Lu2NbPO8 (P-42m)

Lu2NbPO8 was built from LuBiO4 (P2/c; itself a constructed crystal) by replacing Bi by P, then replacing 50% of the P by Nb in an ordered pattern.

We optimised the atoms and lattice with plane-wave r2SCAN in our DFT code, keeping the symmetry. For comparison we relaxed it with the hybrid HSE06 (VASP), PBEsol (our DFT code) and the machine-learned potential MACE-MPA-0+D3(BJ).

Computing times, on virtual CPUs of a shared AMD EPYC server
Method | k-points | One run
r2SCAN (our DFT code) | 6×5×5 | 54 s on 1 CPU
PBEsol (our DFT code) | 6×5×5 | 33 s on 1 CPU
mBEEF (VASP) | 6×5×5 | not given
r2SCAN+D3(BJ) (our DFT code) | 6×5×5 | 61 s on 1 CPU
DD-RSH-CAM (our DFT code) | 3×3×3 | 66 s on 1 CPU
HSE06 (VASP) | 4×3×3 | not given
MACE-MPA-0+D3(BJ) | n/a | under 1 s on 1 CPU
One run is the wall time to compute the 12-atom cell from scratch, at fixed geometry with those k-points, plus any analysis of its bands, orbitals and charges, which differs between methods. One run of DD-RSH-CAM (our DFT code) leaves out the run for its permittivity. Semilocal runs correct the energies, forces and stresses of HSE06 (VASP) for a coarse k-mesh, and a single run's time leaves them out.

The formation energy's elemental references include orthorhombic P. The HSE06 k-mesh is coarse, which can put its gap about 0.05 eV off.

The crystal is tetragonal, P-42m (No. 111), with a = 5.271 Å, c = 4.814 Å. Its sites are O 4n (0.334, 0.666, 0.300), 4n (0.178, 0.178, 0.226); Lu 2e (0, 1/2, 0); Nb 1c (0, 0, 1/2); P 1b (1/2, 1/2, 1/2). Lu has 8 O at 2.22 to 2.44 Å; Nb has 4 O at 1.87 Å; P has 4 O at 1.57 Å.

At 0 K, r2SCAN finds no imaginary vibration at the zone centre.

Property | Method and value
Band gap (eV) | r2SCAN gives 3.66, HSE06 gives 5.02, PBEsol gives 3.19
Formation energy (eV/atom) | r2SCAN gives −3.241, HSE06 gives −3.146, PBEsol gives −3.042, MACE-MPA-0+D3(BJ) gives −3.234
Volume per atom (Å³) | r2SCAN gives 11.14, HSE06 gives 11.24, PBEsol gives 11.01, MACE-MPA-0+D3(BJ) gives 11.08
Mean static permittivity | r2SCAN gives 15.9, PBEsol gives 17.4
Bulk modulus (GPa) | PBEsol gives 170, MACE-MPA-0+D3(BJ) gives 176
Harmonic-mean electron mass (m_e) | r2SCAN gives 2.438, PBEsol gives 2.199

In r2SCAN the gap is direct; the valence edge is mainly O p; the conduction edge is mainly Nb d. The hybrid DD-RSH-CAM in our DFT code disagrees on the band gap, giving 6.41 eV.